Relaxed surfaces of Zr3Ru3SiP2 (P-62m)

Miller indices refer to the conventional cell with roughly a = 6.5 Å, c = 3.8 Å. A slab's termination, or an adsorbate's site, needn't be the most stable one. Unless it was free, the lattice is the bulk crystal's, which may come from another functional.

A (11-21) slab (10 P, 15 Ru, 5 Si and 15 Zr atoms), relaxed in r2SCAN with the first 15 atoms held:
45
Lattice="7.5192 0 0 -0.8598 7.4699 0 0 0 26.1298" pbc="T T F"
Si 3.866 4.337 11.204
Ru 5.521 6.192 11.222
P 2.9 0.441 12.438
P 0.107 2.931 12.438
Zr 5.474 1.285 12.625
Zr 0.651 5.585 12.625
Ru 5.521 4.116 13.046
Ru 3.458 5.955 13.046
Zr 2.681 3.007 13.299
Ru 0.794 0.891 13.692
Si 5.8 6.505 13.673
P 4.833 2.61 14.907
P 2.04 5.1 14.907
Zr 3.444 0.284 15.094
Zr -0.112 3.454 15.094
P 5.872 3.772 7.508
P 3.075 6.265 7.508
Zr 4.586 1.42 7.815
Zr 0.887 4.718 7.815
Zr 5.697 6.391 8.324
Ru 7.274 1.839 8.369
Ru 0.995 7.436 8.369
Si 2.106 2.362 8.485
Ru 3.72 4.173 8.763
P 5.743 0.796 10.047
P 0.134 5.797 10.047
Zr 6.21 3.486 10.187
Zr 2.753 6.568 10.187
Ru 3.577 1.939 10.485
Ru 1.518 3.776 10.485
Zr 0.827 0.928 10.75
Ru 6.226 0.635 15.574
Ru -0.082 6.258 15.574
Zr 4.63 5.194 15.771
Si 1.08 1.211 15.972
Ru 2.764 3.101 16.139
Zr 5.111 2.281 17.579
Zr 1.682 5.338 17.579
Ru 2.505 0.671 17.705
Ru 0.38 2.565 17.705
P 6.642 4.624 17.654
P 3.834 7.127 17.654
Zr 6.462 7.249 18.054
Ru 4.216 4.729 18.239
Si 2.582 2.896 18.638

A (20-21) slab (20 P, 30 Ru, 10 Si and 30 Zr atoms), relaxed in r2SCAN:
90
Lattice="6.4809 0 0 0 18.9362 0 0 0 26.3004" pbc="T T F"
Ru 4.839 1.802 7.858
P 3.228 5.954 8.219
P 6.457 15.427 8.215
Zr 5.239 17.884 8.293
Zr 2.002 8.368 8.361
Si 0.008 3.442 8.493
Si 3.229 12.876 8.535
Zr 2.77 3.295 8.678
Zr 5.96 12.808 8.725
P 3.142 0.502 8.813
Ru 0.791 0.975 8.843
Ru 0.865 5.768 8.862
P 6.44 10.025 8.878
Ru 4.012 10.515 8.902
Ru 4.112 15.188 8.867
Zr 5.125 7.673 9.012
Zr 1.912 17.089 9.003
Ru 4.858 4.735 9.774
Ru 1.614 14.146 9.778
Zr 1.897 11.193 10.435
Zr 5.107 1.722 10.459
P 0.015 18.286 10.54
P 3.249 8.823 10.566
Ru 0.788 3.747 10.849
Ru 4.043 17.916 10.801
Zr 2.698 6.159 10.881
Ru 0.805 8.509 10.854
Ru 4.047 13.191 10.856
Zr 5.947 15.632 10.88
Si 6.419 6.162 10.971
Si 3.217 15.58 10.994
Zr 1.893 1.15 11.223
P 3.22 3.502 11.284
Zr 5.149 10.591 11.269
P 6.471 12.967 11.298
Ru 4.878 7.727 12.011
Ru 1.637 17.145 11.973
P 0 2.377 12.768
Zr 5.087 4.703 12.792
P 3.234 11.839 12.756
Zr 1.838 14.164 12.814
Ru 0.803 6.879 13.109
Ru 4.049 16.375 13.138
Si 3.239 18.689 13.095
Zr 5.95 18.677 13.14
Ru 4.043 2.076 13.191
Zr 2.71 9.214 13.161
Si 6.479 9.202 13.205
Ru 0.808 11.516 13.162
Zr 1.847 4.252 13.509
P 3.241 6.578 13.532
Zr 5.078 13.727 13.486
P 6.474 16.052 13.544
Ru 1.638 1.228 14.29
Ru 4.878 10.746 14.328
P 6.46 5.453 15.016
P 3.23 14.924 15.002
Zr 1.908 17.3 15.031
Zr 5.134 7.805 15.077
Si 3.178 2.793 15.329
Si 6.457 12.311 15.306
Ru 4.046 0.446 15.446
Zr 5.938 2.796 15.42
Zr 2.707 12.259 15.42
Ru 0.807 14.7 15.445
Ru 4.028 5.208 15.451
Ru 0.802 9.975 15.5
P 0.009 0.131 15.734
Zr 1.866 7.232 15.841
P 3.255 9.605 15.76
Zr 5.137 16.698 15.866
Ru 1.618 4.22 16.526
Ru 4.854 13.745 16.523
Zr 1.884 1.282 17.288
Zr 5.153 10.802 17.297
Ru 4.105 3.187 17.439
Ru 0.871 12.703 17.434
Ru 0.771 17.376 17.399
P 3.199 17.867 17.422
Ru 4.031 7.98 17.457
P 6.382 8.453 17.487
Zr 6.011 5.66 17.623
Zr 2.72 15.083 17.575
Si 3.249 5.513 17.807
Si 6.469 15.015 17.766
Zr 5.243 0.587 17.939
Zr 1.998 10.007 18.007
P 6.468 3.001 18.081
P 3.217 12.464 18.085
Ru 1.598 7.153 18.443

A (21-31) slab (12 P, 18 Ru, 6 Si and 18 Zr atoms), relaxed in r2SCAN with the first 20 atoms held:
54
Lattice="7.5192 0 0 1.0734 9.9496 0 0 0 25.5615" pbc="T T F"
Zr 7.407 9.182 10.647
Zr 6.237 4.275 11.207
Ru 1.524 4.738 11.524
Ru 5.521 7.229 11.552
P 5.693 1.658 11.685
Ru 3.587 2.957 11.98
Si 3.866 5.427 11.994
Zr 3.541 0.11 12.275
P 2.04 9.195 12.303
Zr 0.748 1.946 12.5
Zr 8.17 6.989 13.061
Ru 3.458 7.451 13.377
Ru 7.454 9.942 13.406
P 7.626 4.371 13.539
Ru 5.521 5.67 13.834
Si 5.8 8.14 13.848
Zr 5.474 2.823 14.128
P 2.9 1.959 14.157
Zr 2.681 4.659 14.354
Zr 2.584 9.702 14.915
Zr 3.517 9.014 7.687
Ru 1.945 1.73 7.953
P 2.973 6.34 7.973
Si 7.502 0.253 8.147
Ru 6.222 9.324 8.089
Ru 0.914 7.711 8.522
P 5.787 3.914 8.608
Zr 0.853 4.795 8.666
Zr 5.585 6.621 8.742
Zr 4.362 1.605 9.297
Ru 3.586 4.524 9.639
Ru 7.173 2.107 9.691
P 4.828 8.914 9.929
Ru 1.615 0.186 10.127
Si 1.97 2.711 10.134
P 7.624 6.501 10.499
Zr 2.701 7.311 10.477
Ru 0.858 2.749 15.229
Ru 4.293 0.202 15.284
P 2.01 7.048 15.344
Si 6.671 0.9 15.544
Ru 7.518 8.418 15.717
Zr 7.332 5.443 16.095
P 4.735 4.595 16.169
Zr 4.591 7.285 16.283
Zr 3.23 2.35 16.803
Ru 6.045 2.682 16.89
Ru 2.394 5.145 16.895
Ru 0.616 0.801 17.345
P 3.88 9.694 17.367
Si 0.752 3.269 17.647
P 6.764 7.374 17.838
Zr 1.781 7.887 17.767
Zr 5.448 0.014 17.867

A (11-20) slab (8 P, 12 Ru, 4 Si and 12 Zr atoms), relaxed in r2SCAN with the first 13 atoms held:
36
Lattice="3.8126 0 0 0 11.2252 0 0 0 27.1147" pbc="T T F"
Zr 0 0 11.846
P 1.906 1.871 12.336
Si 0 5.613 12.336
P 1.906 9.354 12.336
Ru 1.906 4.231 13.134
Ru 1.906 6.994 13.134
Ru 1.906 0 13.981
Zr 0 2.382 14.201
Zr 0 8.843 14.201
Zr 0 5.613 15.086
Si 0 0 15.576
P 1.906 3.742 15.576
P 1.906 7.483 15.576
Ru 1.906 0 7.561
Zr 0 2.171 7.707
Zr 0 9.055 7.707
Zr 0 5.613 8.735
P 1.906 3.676 9.001
P 1.906 7.549 9.001
Si 0 0 9.17
Ru 1.906 1.429 9.893
Ru 1.906 9.796 9.893
Ru 1.906 5.613 10.669
Zr 0 3.225 10.971
Zr 0 8 10.971
Ru 1.906 1.4 16.346
Ru 1.906 9.825 16.346
Ru 1.906 5.613 17.196
Zr 0 3.309 17.544
Zr 0 7.916 17.544
Zr 0 0 18.37
P 1.906 1.85 18.787
P 1.906 9.375 18.787
Si 0 5.613 19.257
Ru 1.906 4.176 19.403
Ru 1.906 7.05 19.403
